Relaxed structures: I-4 Ni3P(101) on P63/mmc V2AlC(0001)

2 cells of Ni3P(101) on 12 of V2AlC(0001), with [010] along [1-210]; the film is strained by +1.4% and −2.3% in the plane and +0.8% along its normal. The learned potential PET-MAD placed the film on the substrate, for up to three pairs of terminations. DFT then relaxed up to 6 Å on each side of the interface, with the rest of the substrate held and the rest of the film rigid, and the same atoms of each slab alone.

The interface (24 Al, 24 C, 72 Ni, 24 P and 48 V atoms), relaxed in r2SCAN+rVV10:
192
Lattice="-4.3196 -7.4818 0 8.6392 -4.9878 0 0 0 38.4" pbc="T T F"
Al 1.441 -10.803 7.507
Al 4.321 -10.803 7.507
Al -2.878 -8.309 7.507
Al 0.002 -8.309 7.507
Al 2.881 -8.309 7.507
Al 5.761 -8.309 7.507
Al -1.438 -5.815 7.507
Al 1.441 -5.815 7.507
Al 4.321 -5.815 7.507
Al 7.201 -5.815 7.507
Al 0.002 -3.321 7.507
Al 2.881 -3.321 7.507
V 2.881 -11.636 9.711
V -1.439 -9.143 9.711
V 1.441 -9.143 9.711
V 4.32 -9.143 9.711
V -2.879 -6.649 9.711
V 0.001 -6.649 9.711
V 2.881 -6.649 9.711
V 5.76 -6.649 9.711
V -1.439 -4.155 9.711
V 1.441 -4.155 9.711
V 4.32 -4.155 9.711
V 0.001 -1.661 9.711
C 4.32 -12.466 10.835
C 0 -9.972 10.835
C 2.88 -9.972 10.835
C 5.76 -9.972 10.835
C -1.44 -7.478 10.835
C 1.44 -7.478 10.835
C 4.32 -7.478 10.835
C 7.199 -7.478 10.835
C 0 -4.984 10.835
C 2.88 -4.984 10.835
C 5.76 -4.984 10.835
C 1.44 -2.49 10.835
V 1.44 -10.804 11.967
V 4.32 -10.804 11.967
V -2.879 -8.31 11.967
V 0 -8.31 11.967
V 2.88 -8.31 11.967
V 5.76 -8.31 11.967
V -1.439 -5.816 11.967
V 1.44 -5.816 11.967
V 4.32 -5.816 11.967
V 7.2 -5.817 11.967
V 0 -3.323 11.967
V 2.88 -3.323 11.967
Al 1.44 -9.144 14.115
Al 4.32 -9.144 14.115
Al -2.88 -6.651 14.115
Al 0 -6.651 14.115
Al 2.88 -6.651 14.115
Al 5.76 -6.651 14.115
Al -1.44 -4.157 14.115
Al 1.44 -4.157 14.115
Al 4.32 -4.157 14.115
Al 7.199 -4.157 14.115
Al 0 -1.663 14.115
Al 2.88 -1.663 14.115
V 4.311 -5.835 16.212
V 1.46 -10.751 16.255
V 4.321 -10.803 16.268
V 0.009 -8.324 16.289
V 2.872 -8.322 16.275
V 5.794 -8.292 16.276
V -1.409 -5.807 16.264
V 1.421 -5.828 16.288
V 7.238 -5.842 16.253
V 0.006 -3.327 16.336
V 2.855 -3.322 16.275
V 1.439 -0.867 16.287
C 5.788 -4.969 17.248
C -2.853 -4.965 17.349
C 0.012 -9.951 17.408
C 2.874 -9.964 17.431
C -1.43 -7.493 17.384
C 1.452 -7.52 17.402
C 4.341 -7.469 17.368
C 2.848 -5.018 17.358
C 0.004 -0.021 17.395
C 0.009 -4.978 17.46
C -1.419 -2.485 17.468
C 1.429 -2.516 17.461
V 4.321 -4.193 18.32
V -2.864 -6.636 18.408
V 4.331 -9.128 18.469
V 0.022 -6.659 18.506
V 2.889 -6.679 18.488
V 5.752 -6.546 18.462
V 7.182 -4.178 18.471
V -1.463 -4.172 18.581
V 1.496 -4.173 18.623
V 2.864 -1.7 18.553
V 0.02 -1.632 18.614
V 1.436 -9.112 18.688
P -1.422 -6.093 20.231
P 5.558 -4.473 20.223
Ni 5.296 -10.081 20.339
Ni 3.584 -3.331 20.303
Ni 5.888 -7.655 20.46
Ni 3.933 -5.904 20.497
Ni 3.498 -8.261 20.576
Ni -2.998 -7.639 20.601
Ni 1.533 -6.717 20.567
Ni -0.469 -8.267 20.656
Ni 7.41 -5.616 20.738
Ni 2.826 -10.574 20.796
Ni 0.158 -4.699 20.781
Ni 1.406 -2.555 20.798
P -0.712 -2.729 21.303
P 1.552 -8.861 21.444
Ni 2.495 -4.572 22.074
Ni 4.719 -11 22.322
P 4.69 -7.374 22.328
Ni -1.389 -6.387 22.334
Ni 5.18 -4.928 22.35
P -1.833 -8.687 22.376
Ni -2.28 -4.012 22.367
Ni 4.206 -2.603 22.442
P 0.807 -5.799 22.699
Ni 0.322 -1.196 22.689
Ni 2.569 -7.316 22.755
P 7.301 -4.598 22.826
Ni 0.121 -3.741 23.196
Ni 2.293 -9.992 23.257
Ni 0.245 -7.885 23.313
Ni 6.636 -6.723 23.27
P 3.787 -4.201 23.892
Ni 4.367 -8.926 23.952
P -2.643 -5.449 23.961
Ni 2.17 -2.723 23.966
Ni -2.168 -7.663 24.38
Ni 4.326 -6.386 24.383
Ni 2.018 -5.381 24.48
Ni 4.175 -11.645 24.587
Ni -0.477 -5.849 24.677
Ni 5.979 -4.605 24.706
Ni 0.457 -9.927 24.92
Ni -1.671 -3.693 24.914
Ni 2.132 -7.965 25.088
Ni -0.04 -1.74 25.078
P -0.108 -7.918 25.531
P 6.372 -6.67 25.531
Ni 3.05 -9.997 25.98
Ni 0.89 -3.762 25.98
Ni -3.008 -5.471 26.14
Ni 3.471 -4.224 26.14
Ni 4.711 -8.014 26.242
Ni 2.551 -1.779 26.242
P -3.385 -7.704 26.321
P 3.094 -6.457 26.321
Ni 0.935 -6.333 26.673
Ni 7.415 -5.086 26.673
P -0.88 -4.827 26.666
P 5.599 -3.58 26.666
Ni 0.695 -8.978 27.249
Ni -1.39 -6.991 27.238
Ni 5.089 -5.744 27.238
Ni -1.464 -2.743 27.249
P 4.356 -9.542 27.772
P 2.197 -3.307 27.772
Ni 2.782 -8.03 27.89
Ni 0.623 -1.795 27.89
Ni -3.788 -6.693 28.275
Ni 2.692 -5.446 28.275
Ni 2.556 -10.678 28.369
Ni 0.397 -4.443 28.369
Ni -2.136 -4.886 28.512
Ni 4.344 -3.639 28.512
Ni -1.223 -9.012 28.817
Ni 5.257 -7.765 28.817
Ni 0.581 -6.959 29.008
Ni 7.06 -5.712 29.008
P -1.739 -6.99 29.449
P 4.74 -5.743 29.449
Ni 1.341 -9.107 29.742
Ni -0.819 -2.872 29.742
Ni 3.888 -9.444 29.991
Ni 1.728 -3.21 29.991
Ni 2.99 -7.07 30.089
Ni 0.83 -0.835 30.089
P 3.61 -11.685 30.352
P 1.45 -5.45 30.352
Ni -0.69 -5.304 30.494
Ni 5.79 -4.057 30.494
P 6.103 -8.845 30.667
P 3.943 -2.61 30.667
Ni -3.035 -5.962 30.803
Ni 3.445 -4.715 30.803
Ni -0.59 -7.951 30.94
Ni 5.889 -6.705 30.94

The strained slab of I-4 Ni3P(101) alone (72 Ni and 24 P atoms), relaxed in r2SCAN+rVV10:
96
Lattice="-4.3196 -7.4818 0 8.6392 -4.9878 0 0 0 24" pbc="T T F"
P -0.941 -6.532 6.515
P 5.538 -5.285 6.515
Ni -2.541 -5.124 6.885
Ni 3.938 -3.877 6.884
Ni -0.474 -8.652 7.116
Ni 6.005 -7.405 7.116
Ni -2.753 -7.639 7.273
Ni 3.727 -6.392 7.273
Ni 1.12 -6.759 7.418
Ni 7.599 -5.512 7.419
Ni 2.037 -10.901 7.551
Ni -0.122 -4.666 7.551
Ni 3.884 -8.916 7.749
Ni 1.724 -2.681 7.748
P 1.638 -8.816 7.917
P -0.522 -2.582 7.918
Ni 4.675 -10.983 8.636
Ni 2.514 -4.748 8.635
Ni -1.343 -6.394 8.847
Ni 5.136 -5.147 8.847
Ni -2.231 -3.967 8.926
Ni 4.248 -2.72 8.926
P -1.694 -8.647 8.968
P 4.785 -7.4 8.969
Ni 2.612 -7.318 9.322
P 0.747 -5.739 9.32
P 7.226 -4.491 9.319
Ni 0.453 -1.083 9.322
Ni 2.328 -9.864 9.827
Ni 0.168 -3.63 9.828
Ni 0.284 -7.925 9.855
Ni 6.764 -6.678 9.856
P -2.651 -5.491 10.418
P 3.828 -4.244 10.418
Ni 4.427 -8.95 10.542
Ni 2.267 -2.715 10.542
Ni 4.208 -11.63 11.04
Ni -2.117 -7.638 10.956
Ni 4.362 -6.391 10.956
Ni 2.048 -5.395 11.04
Ni -0.463 -5.839 11.223
Ni 6.017 -4.591 11.222
Ni 0.477 -9.943 11.448
Ni -1.682 -3.708 11.448
Ni 2.151 -7.969 11.65
Ni -0.008 -1.734 11.65
P -0.077 -7.918 12.073
P 6.402 -6.671 12.073
Ni 3.081 -9.998 12.522
Ni 0.921 -3.763 12.522
Ni -2.977 -5.472 12.681
Ni 3.502 -4.225 12.681
Ni 4.741 -8.014 12.783
Ni 2.582 -1.779 12.783
P -3.355 -7.705 12.863
P 3.125 -6.458 12.863
Ni 0.966 -6.334 13.215
Ni 7.446 -5.087 13.215
P -0.85 -4.828 13.207
P 5.63 -3.581 13.207
Ni 0.726 -8.978 13.791
Ni -1.36 -6.991 13.78
Ni 5.12 -5.744 13.78
Ni -1.434 -2.743 13.791
P 4.387 -9.543 14.313
P 2.227 -3.308 14.313
Ni 2.813 -8.03 14.431
Ni 0.653 -1.795 14.431
Ni -3.757 -6.693 14.816
Ni 2.722 -5.447 14.816
Ni 2.587 -10.678 14.911
Ni 0.427 -4.444 14.911
Ni -2.105 -4.886 15.054
Ni 4.374 -3.639 15.054
Ni -1.192 -9.012 15.359
Ni 5.287 -7.765 15.359
Ni 0.611 -6.96 15.55
Ni 7.091 -5.713 15.55
P -1.708 -6.99 15.991
P 4.771 -5.744 15.991
Ni 1.372 -9.107 16.284
Ni -0.788 -2.872 16.284
Ni 3.919 -9.445 16.532
Ni 1.759 -3.21 16.532
Ni 3.021 -7.07 16.63
Ni 0.861 -0.835 16.63
P 3.641 -11.685 16.893
P 1.481 -5.451 16.893
Ni -0.659 -5.304 17.035
Ni 5.821 -4.057 17.035
P 6.134 -8.846 17.209
P 3.974 -2.611 17.209
Ni -3.004 -5.963 17.345
Ni 3.475 -4.716 17.345
Ni -0.56 -7.952 17.482
Ni 5.92 -6.705 17.482

The interface (24 Al, 24 C, 72 Ni, 24 P and 48 V atoms), relaxed in r2SCAN+rVV10:
192
Lattice="-4.3196 -7.4818 0 8.6392 -4.9878 0 0 0 38.4" pbc="T T F"
Al 1.441 -10.803 7.336
Al 4.321 -10.803 7.336
Al -2.878 -8.309 7.336
Al 0.002 -8.309 7.336
Al 2.881 -8.309 7.336
Al 5.761 -8.309 7.336
Al -1.438 -5.815 7.336
Al 1.441 -5.815 7.336
Al 4.321 -5.815 7.336
Al 7.201 -5.815 7.336
Al 0.002 -3.321 7.336
Al 2.881 -3.321 7.336
V 2.881 -11.636 9.541
V -1.439 -9.143 9.541
V 1.441 -9.143 9.541
V 4.32 -9.143 9.541
V -2.879 -6.649 9.541
V 0.001 -6.649 9.541
V 2.881 -6.649 9.541
V 5.76 -6.649 9.541
V -1.439 -4.155 9.541
V 1.441 -4.155 9.541
V 4.32 -4.155 9.541
V 0.001 -1.661 9.541
C 4.32 -12.466 10.664
C 0 -9.972 10.664
C 2.88 -9.972 10.664
C 5.76 -9.972 10.664
C -1.44 -7.478 10.664
C 1.44 -7.478 10.664
C 4.32 -7.478 10.664
C 7.199 -7.478 10.664
C 0 -4.984 10.664
C 2.88 -4.984 10.664
C 5.76 -4.984 10.664
C 1.44 -2.49 10.664
V 1.44 -10.804 11.796
V 4.32 -10.804 11.796
V -2.879 -8.31 11.796
V 0 -8.31 11.796
V 2.88 -8.31 11.796
V 5.76 -8.31 11.796
V -1.439 -5.816 11.796
V 1.44 -5.816 11.796
V 4.32 -5.816 11.796
V 7.2 -5.817 11.796
V 0 -3.323 11.796
V 2.88 -3.323 11.796
Al 1.44 -9.144 13.944
Al 4.32 -9.144 13.944
Al -2.88 -6.651 13.944
Al 0 -6.651 13.944
Al 2.88 -6.651 13.944
Al 5.76 -6.651 13.944
Al -1.44 -4.157 13.944
Al 1.44 -4.157 13.944
Al 4.32 -4.157 13.944
Al 7.199 -4.157 13.944
Al 0 -1.663 13.944
Al 2.88 -1.663 13.944
V 1.438 -10.804 16.1
V 4.318 -10.82 16.135
V -2.893 -8.301 16.124
V 0 -8.323 16.108
V 2.86 -8.337 16.096
V 5.776 -8.32 16.11
V -1.452 -5.811 16.088
V 1.439 -5.836 16.067
V 4.323 -5.844 16.076
V 7.211 -5.827 16.129
V -0.005 -3.294 16.108
V 2.88 -3.308 16.092
C 2.857 -9.981 17.243
C -1.435 -7.48 17.216
C 1.443 -7.501 17.228
C 4.312 -7.499 17.184
C -0.002 -4.961 17.175
C 2.882 -5.026 17.152
C 5.744 -5.023 17.213
C 1.45 -2.469 17.238
C 4.311 -2.503 17.239
C 4.326 -12.451 17.28
C 5.749 -9.983 17.253
C 7.204 -7.45 17.28
V 1.487 -4.175 18.248
V 4.293 -9.116 18.332
V 2.88 -6.681 18.324
V 0.003 -6.603 18.274
V -1.433 -4.158 18.332
V 4.286 -4.19 18.26
V 7.127 -4.152 18.346
V -1.436 -9.12 18.385
V 1.411 -9.146 18.413
V -2.822 -6.666 18.405
V 5.696 -6.698 18.368
V 0.024 -1.64 18.415
Ni 4.292 -12.039 20.208
Ni 1.47 -5.784 20.194
P -1.058 -5.443 20.248
Ni 2.972 -9.955 20.324
Ni 5.436 -9.834 20.267
P 5.407 -3.795 20.264
Ni 0.523 -3.57 20.278
Ni 3.162 -3.306 20.255
P 2.267 -7.821 20.441
Ni -0.488 -7.561 20.361
Ni 4.458 -7.531 20.545
Ni 6.332 -5.772 20.456
Ni 1.821 -1.324 20.662
P -0.314 -1.621 20.837
Ni -1.739 -3.201 21.102
Ni 0.704 -9.351 21.194
Ni 4.13 -5.217 21.668
Ni -2.288 -6.572 21.819
P 2.05 -4.383 21.8
P 4.298 -10.659 21.932
Ni -0.12 -5.132 22.222
Ni 6.386 -3.825 22.302
Ni 1.964 -6.589 22.403
Ni 2.742 -8.909 22.58
Ni 8.439 -5.306 22.558
Ni 0.542 -2.764 22.649
Ni 5.14 -8.812 22.745
Ni 3.005 -2.564 22.692
Ni 6.087 -6.461 22.838
Ni -0.333 -7.732 22.895
P -1.45 -3.44 23.347
P 0.744 -9.659 23.375
Ni -2.547 -7.958 23.909
Ni 3.891 -6.697 23.86
Ni 2.185 -4.669 24.018
Ni 4.709 -4.312 24.02
Ni 4.363 -10.88 24.113
Ni -1.731 -5.542 24.053
P 0.445 -6.163 24.178
P 6.887 -4.931 24.201
P 3.782 -8.749 24.56
Ni 1.584 -7.97 24.578
P 1.652 -2.535 24.56
Ni -0.626 -1.758 24.591
Ni 2.172 -10.337 25.044
Ni -0.579 -9.509 25.117
Ni 5.888 -8.258 25.121
Ni 0.04 -4.088 25.052
P -2.862 -6.609 25.644
P 3.618 -5.362 25.644
Ni -0.754 -7.204 25.764
Ni 5.725 -5.957 25.764
Ni 1.482 -5.972 26.2
Ni 7.962 -4.725 26.2
Ni 3.514 -7.484 26.277
Ni 1.354 -1.25 26.277
Ni 4.383 -9.891 26.464
Ni 2.223 -3.657 26.464
Ni -1.787 -4.921 26.672
Ni 4.692 -3.674 26.672
Ni 1.216 -8.675 26.875
Ni -0.944 -2.44 26.875
P 2.376 -10.557 27.272
P 0.216 -4.322 27.272
Ni -0.995 -8.877 27.788
Ni 5.484 -7.63 27.788
Ni -2.619 -6.944 27.907
Ni 3.861 -5.697 27.907
Ni -0.148 -6.471 28.031
Ni 6.332 -5.224 28.031
P 2.023 -7.06 28.114
P -0.137 -0.826 28.114
P 5.515 -9.693 28.427
Ni 3.21 -8.825 28.425
P 3.355 -3.458 28.427
Ni 1.05 -2.59 28.425
Ni 3.877 -11.178 28.815
Ni 1.718 -4.943 28.815
Ni 1.089 -10.449 29.029
Ni -1.071 -4.214 29.029
Ni 0.872 -8.178 29.607
Ni 7.351 -6.931 29.607
P -1.252 -7.605 29.76
P 5.227 -6.358 29.76
Ni 5.008 -8.493 30.148
Ni 2.972 -6.882 30.119
Ni 2.849 -2.258 30.148
Ni 0.812 -0.648 30.119
Ni -2.532 -5.85 30.22
Ni 3.947 -4.603 30.22
Ni 0.064 -5.895 30.432
Ni 6.544 -4.648 30.432
Ni 2.807 -9.634 30.613
Ni 0.647 -3.4 30.613
P 4.128 -11.255 31.09
P 1.968 -5.021 31.09

The strained slab of I-4 Ni3P(101) alone (72 Ni and 24 P atoms), relaxed in r2SCAN+rVV10:
96
Lattice="-4.3196 -7.4818 0 8.6392 -4.9878 0 0 0 24" pbc="T T F"
Ni 4.477 -11.987 6.513
Ni 2.317 -5.752 6.513
Ni 2.707 -9.988 6.648
Ni 0.547 -3.753 6.647
Ni 5.29 -9.517 6.718
P -1.252 -5.114 6.685
P 5.228 -3.867 6.685
Ni 3.13 -3.282 6.718
P 2.09 -7.853 6.917
P -0.069 -1.618 6.917
Ni -0.064 -6.925 7.072
Ni 6.416 -5.679 7.072
Ni 4.18 -7.414 7.536
Ni 2.021 -1.179 7.536
Ni 0.519 -9.282 7.582
Ni -1.641 -3.047 7.582
P 4.143 -10.653 8.142
P 1.983 -4.418 8.142
Ni -2.357 -6.337 8.206
Ni 4.122 -5.09 8.206
Ni -0.166 -5.03 8.716
Ni 6.313 -3.783 8.716
Ni 1.829 -6.588 8.783
Ni 8.308 -5.341 8.783
Ni 2.707 -8.932 8.981
Ni 0.547 -2.697 8.98
Ni 5.176 -8.939 9.167
Ni 3.016 -2.705 9.167
Ni -0.469 -7.763 9.332
Ni 6.011 -6.516 9.332
P 0.715 -9.648 9.769
P -1.445 -3.413 9.769
Ni -2.678 -7.976 10.233
Ni 3.802 -6.73 10.233
Ni 4.304 -10.95 10.401
Ni 2.144 -4.715 10.401
Ni -1.784 -5.552 10.483
Ni 4.696 -4.305 10.483
P 0.381 -6.175 10.578
P 6.86 -4.928 10.578
P 3.783 -8.785 10.942
P 1.623 -2.55 10.942
Ni 1.539 -7.97 10.956
Ni -0.621 -1.735 10.956
Ni 2.172 -10.32 11.438
Ni 0.012 -4.085 11.438
Ni -0.621 -9.512 11.517
Ni 5.858 -8.265 11.517
P -2.903 -6.626 12.023
P 3.576 -5.38 12.023
Ni -0.796 -7.221 12.143
Ni 5.684 -5.974 12.143
Ni 1.441 -5.99 12.579
Ni 7.92 -4.742 12.579
Ni 3.472 -7.502 12.656
Ni 1.312 -1.267 12.656
Ni 4.342 -9.909 12.842
Ni 2.182 -3.674 12.842
Ni -1.829 -4.938 13.05
Ni 4.651 -3.691 13.05
Ni 1.174 -8.692 13.254
Ni -0.985 -2.457 13.254
P 2.335 -10.574 13.651
P 0.175 -4.339 13.651
Ni -1.037 -8.894 14.167
Ni 5.443 -7.647 14.167
Ni -2.66 -6.961 14.286
Ni 3.819 -5.714 14.286
Ni -0.189 -6.489 14.41
Ni 6.29 -5.242 14.41
P 1.982 -7.078 14.493
P -0.178 -0.843 14.493
P 5.473 -9.71 14.806
Ni 3.169 -8.842 14.804
P 3.314 -3.475 14.806
Ni 1.009 -2.607 14.804
Ni 3.836 -11.195 15.194
Ni 1.676 -4.961 15.194
Ni 1.048 -10.466 15.408
Ni -1.112 -4.231 15.408
Ni 0.83 -8.195 15.986
Ni 7.31 -6.948 15.986
P -1.294 -7.622 16.139
P 5.186 -6.375 16.139
Ni 4.967 -8.51 16.527
Ni 2.93 -6.9 16.498
Ni 2.807 -2.276 16.527
Ni 0.77 -0.665 16.498
Ni -2.574 -5.867 16.598
Ni 3.906 -4.62 16.598
Ni 0.023 -5.912 16.811
Ni 6.502 -4.665 16.811
Ni 2.766 -9.652 16.991
Ni 0.606 -3.417 16.991
P 4.087 -11.273 17.468
P 1.927 -5.038 17.468

The interface (24 Al, 24 C, 72 Ni, 24 P and 48 V atoms), relaxed in r2SCAN+rVV10:
192
Lattice="-4.3196 -7.4818 0 8.6392 -4.9878 0 0 0 38.4" pbc="T T F"
Al 1.441 -10.803 7.507
Al 4.321 -10.803 7.507
Al -2.878 -8.309 7.507
Al 0.002 -8.309 7.507
Al 2.881 -8.309 7.507
Al 5.761 -8.309 7.507
Al -1.438 -5.815 7.507
Al 1.441 -5.815 7.507
Al 4.321 -5.815 7.507
Al 7.201 -5.815 7.507
Al 0.002 -3.321 7.507
Al 2.881 -3.321 7.507
V 2.881 -11.636 9.711
V -1.439 -9.143 9.711
V 1.441 -9.143 9.711
V 4.32 -9.143 9.711
V -2.879 -6.649 9.711
V 0.001 -6.649 9.711
V 2.881 -6.649 9.711
V 5.76 -6.649 9.711
V -1.439 -4.155 9.711
V 1.441 -4.155 9.711
V 4.32 -4.155 9.711
V 0.001 -1.661 9.711
C 4.32 -12.466 10.835
C 0 -9.972 10.835
C 2.88 -9.972 10.835
C 5.76 -9.972 10.835
C -1.44 -7.478 10.835
C 1.44 -7.478 10.835
C 4.32 -7.478 10.835
C 7.199 -7.478 10.835
C 0 -4.984 10.835
C 2.88 -4.984 10.835
C 5.76 -4.984 10.835
C 1.44 -2.49 10.835
V 1.44 -10.804 11.967
V 4.32 -10.804 11.967
V -2.879 -8.31 11.967
V 0 -8.31 11.967
V 2.88 -8.31 11.967
V 5.76 -8.31 11.967
V -1.439 -5.816 11.967
V 1.44 -5.816 11.967
V 4.32 -5.816 11.967
V 7.2 -5.817 11.967
V 0 -3.323 11.967
V 2.88 -3.323 11.967
Al 1.44 -9.144 14.116
Al 4.32 -9.144 14.116
Al -2.88 -6.651 14.116
Al 0 -6.651 14.116
Al 2.88 -6.651 14.116
Al 5.76 -6.651 14.116
Al -1.44 -4.157 14.116
Al 1.44 -4.157 14.116
Al 4.32 -4.157 14.116
Al 7.199 -4.157 14.116
Al 0 -1.663 14.116
Al 2.88 -1.663 14.116
V 4.327 -5.816 16.228
V 2.868 -3.306 16.223
V 1.476 -10.779 16.266
V 4.314 -10.814 16.285
V 0.026 -8.278 16.263
V 2.861 -8.325 16.285
V 5.776 -8.33 16.28
V -1.416 -5.798 16.318
V 1.404 -5.804 16.286
V 7.197 -5.831 16.275
V -0.015 -3.345 16.315
V 1.43 -0.826 16.267
C 0.05 -9.957 17.345
C 4.318 -7.494 17.343
C 5.773 -4.955 17.349
C 2.876 -4.944 17.308
C 2.889 -9.982 17.431
C -1.426 -7.462 17.392
C 1.439 -7.494 17.431
C 7.186 -7.492 17.442
C -2.855 -4.992 17.419
C 8.613 -5.006 17.393
C 1.409 -2.488 17.379
C 0.005 -4.971 17.509
V 2.875 -6.556 18.396
V 5.711 -6.618 18.449
V 4.321 -4.146 18.4
V 2.914 -1.685 18.371
V 4.333 -9.17 18.495
V -2.934 -6.666 18.484
V -0.02 -1.64 18.536
V 1.458 -9.155 18.626
V 0.041 -6.658 18.589
V 7.183 -4.157 18.582
V -1.461 -4.149 18.641
V 1.513 -4.119 18.56
Ni 3.461 -7.798 20.174
Ni 1.608 -1.452 20.25
P -0.423 -8.611 20.421
Ni -1.709 -6.843 20.394
Ni 4.319 -5.604 20.358
P 5.614 -7.7 20.462
Ni 1.941 -5.696 20.615
P 5.566 -3.835 20.563
Ni 3.269 -3.314 20.596
Ni 4.441 -12.024 20.675
Ni 5.597 -9.834 20.695
Ni 3.022 -10.073 20.763
Ni 0.732 -3.565 20.864
Ni 6.632 -5.788 20.982
P -0.707 -5.116 20.962
P -0.053 -1.553 21.576
P 2.255 -7.816 21.811
Ni 0.243 -7.013 21.754
Ni 0.862 -9.522 21.968
Ni -1.458 -3.218 21.963
Ni -1.817 -8.36 22.344
Ni 4.465 -7.155 22.285
P 2.275 -4.196 22.443
P 4.444 -10.521 22.493
Ni 4.368 -4.73 22.633
Ni -2.081 -6.013 22.743
Ni 6.686 -3.874 22.898
Ni 0.199 -4.893 23.102
Ni 0.167 -0.16 23.217
Ni 2.263 -6.3 23.287
Ni 0.888 -2.574 23.365
Ni 3.044 -9.013 23.47
Ni 6.495 -6.359 23.632
Ni 5.501 -8.848 23.677
Ni 3.357 -2.633 23.654
Ni -0.052 -7.708 23.976
P -1.088 -3.3 24.23
P 1.082 -9.618 24.253
Ni 4.272 -6.606 24.708
Ni -2.295 -7.843 24.753
Ni 4.697 -10.837 24.885
Ni 2.57 -4.573 24.927
Ni 5.14 -4.214 24.901
P 0.797 -6.019 25.04
Ni -1.371 -5.404 24.97
P 7.271 -4.805 24.979
P 4.145 -8.668 25.417
Ni 1.946 -7.852 25.433
P 1.986 -2.431 25.4
Ni -0.214 -1.618 25.433
Ni 2.567 -10.2 25.937
Ni 0.407 -3.965 25.937
Ni -0.233 -9.373 25.988
Ni 6.247 -8.126 25.988
P -2.51 -6.502 26.481
P 3.97 -5.255 26.481
Ni -0.402 -7.091 26.61
Ni 6.078 -5.844 26.61
Ni 3.998 -12.105 27.047
Ni 1.839 -5.87 27.047
Ni 3.857 -7.382 27.129
Ni 1.697 -1.147 27.129
Ni 4.74 -9.783 27.286
Ni 2.58 -3.548 27.286
Ni -1.433 -4.787 27.506
Ni 5.047 -3.54 27.506
Ni 1.605 -8.574 27.732
Ni -0.555 -2.339 27.732
P 2.758 -10.489 28.186
P 0.598 -4.255 28.186
Ni -0.641 -8.796 28.567
Ni 5.838 -7.549 28.567
Ni -2.252 -6.798 28.681
Ni 4.227 -5.551 28.681
Ni 0.215 -6.346 28.893
Ni 6.695 -5.099 28.893
P 2.436 -6.957 28.951
P 0.276 -0.723 28.951
P 5.792 -9.625 29.284
Ni 3.605 -8.811 29.331
P 3.632 -3.39 29.284
Ni 1.445 -2.576 29.331
Ni 4.251 -11.152 29.741
Ni 2.092 -4.918 29.741
Ni 1.391 -10.283 29.824
Ni -0.769 -4.049 29.824
Ni 1.253 -8.017 30.378
Ni -0.906 -1.783 30.378
P -0.825 -7.452 30.505
P 5.655 -6.205 30.505
Ni -2.892 -8.077 30.754
Ni 3.588 -6.83 30.754
Ni 5.622 -8.32 30.933
Ni -2.07 -5.754 30.933
Ni 4.409 -4.507 30.933
Ni 3.463 -2.085 30.933

The strained slab of I-4 Ni3P(101) alone (72 Ni and 24 P atoms), relaxed in r2SCAN+rVV10:
96
Lattice="-4.3196 -7.4818 0 8.6392 -4.9878 0 0 0 24" pbc="T T F"
Ni 3.857 -7.869 6.472
Ni 1.697 -1.633 6.472
Ni -1.752 -6.716 6.789
Ni 4.727 -5.469 6.79
P -0.636 -8.561 6.984
P 5.843 -7.314 6.985
Ni 5.633 -9.464 7.509
Ni -3.978 -6.897 7.451
Ni 2.502 -5.65 7.452
Ni 3.473 -3.229 7.509
Ni 3.099 -9.915 7.59
P -0.785 -5.039 7.628
P 5.694 -3.792 7.627
Ni 0.939 -3.68 7.59
P 2.429 -7.76 8.008
P 0.27 -1.525 8.009
Ni 0.347 -6.911 8.06
Ni 6.827 -5.664 8.06
Ni 0.901 -9.291 8.551
Ni -1.259 -3.056 8.552
Ni -1.944 -8.412 8.752
Ni 4.535 -7.165 8.752
P 4.515 -10.508 9.137
P 2.355 -4.273 9.136
Ni -2.019 -6.079 9.269
Ni 4.46 -4.832 9.269
Ni 2.382 -11.165 9.701
Ni 0.222 -4.93 9.701
Ni 2.222 -6.434 9.809
Ni 0.062 -0.199 9.809
Ni 3.066 -8.834 9.993
Ni 0.907 -2.599 9.993
Ni 5.541 -8.819 10.194
Ni 3.382 -2.584 10.194
Ni -0.057 -7.634 10.387
Ni 6.422 -6.387 10.387
P 1.092 -9.522 10.807
P -1.068 -3.287 10.807
Ni -2.29 -7.828 11.277
Ni 4.189 -6.581 11.277
Ni 4.684 -10.811 11.437
Ni 2.524 -4.576 11.437
Ni -1.391 -5.394 11.517
Ni 5.089 -4.147 11.517
P 0.77 -6.031 11.607
P 7.25 -4.784 11.607
P 4.152 -8.644 11.962
Ni 1.933 -7.833 11.991
P 1.992 -2.409 11.962
Ni -0.227 -1.598 11.991
Ni 2.553 -10.18 12.495
Ni -0.246 -9.353 12.546
Ni 6.233 -8.106 12.546
Ni 0.394 -3.945 12.495
P -2.523 -6.482 13.039
P 3.957 -5.236 13.039
Ni -0.415 -7.071 13.168
Ni 6.065 -5.824 13.168
Ni 3.985 -12.086 13.605
Ni 1.825 -5.851 13.605
Ni 3.844 -7.362 13.687
Ni 1.684 -1.127 13.687
Ni 4.727 -9.763 13.844
Ni 2.567 -3.528 13.844
Ni -1.446 -4.767 14.064
Ni 5.034 -3.52 14.064
Ni 1.592 -8.554 14.29
Ni -0.568 -2.319 14.29
P 2.745 -10.47 14.745
P 0.585 -4.235 14.745
Ni -0.654 -8.776 15.125
Ni 5.825 -7.529 15.125
Ni -2.265 -6.778 15.239
Ni 4.214 -5.531 15.239
P 2.423 -6.938 15.509
Ni 0.202 -6.326 15.452
Ni 6.681 -5.08 15.452
P 0.263 -0.703 15.509
P 5.779 -9.606 15.842
P 3.619 -3.371 15.842
Ni 3.592 -8.791 15.889
Ni 1.432 -2.556 15.889
Ni 4.238 -11.133 16.299
Ni 2.078 -4.898 16.299
Ni 1.377 -10.264 16.382
Ni -0.783 -4.029 16.382
Ni 1.24 -7.998 16.936
Ni -0.92 -1.763 16.936
P -0.838 -7.432 17.064
P 5.642 -6.185 17.064
Ni -2.905 -8.057 17.312
Ni 3.575 -6.81 17.312
Ni 5.609 -8.3 17.491
Ni -2.084 -5.734 17.491
Ni 4.396 -4.487 17.491
Ni 3.449 -2.066 17.491
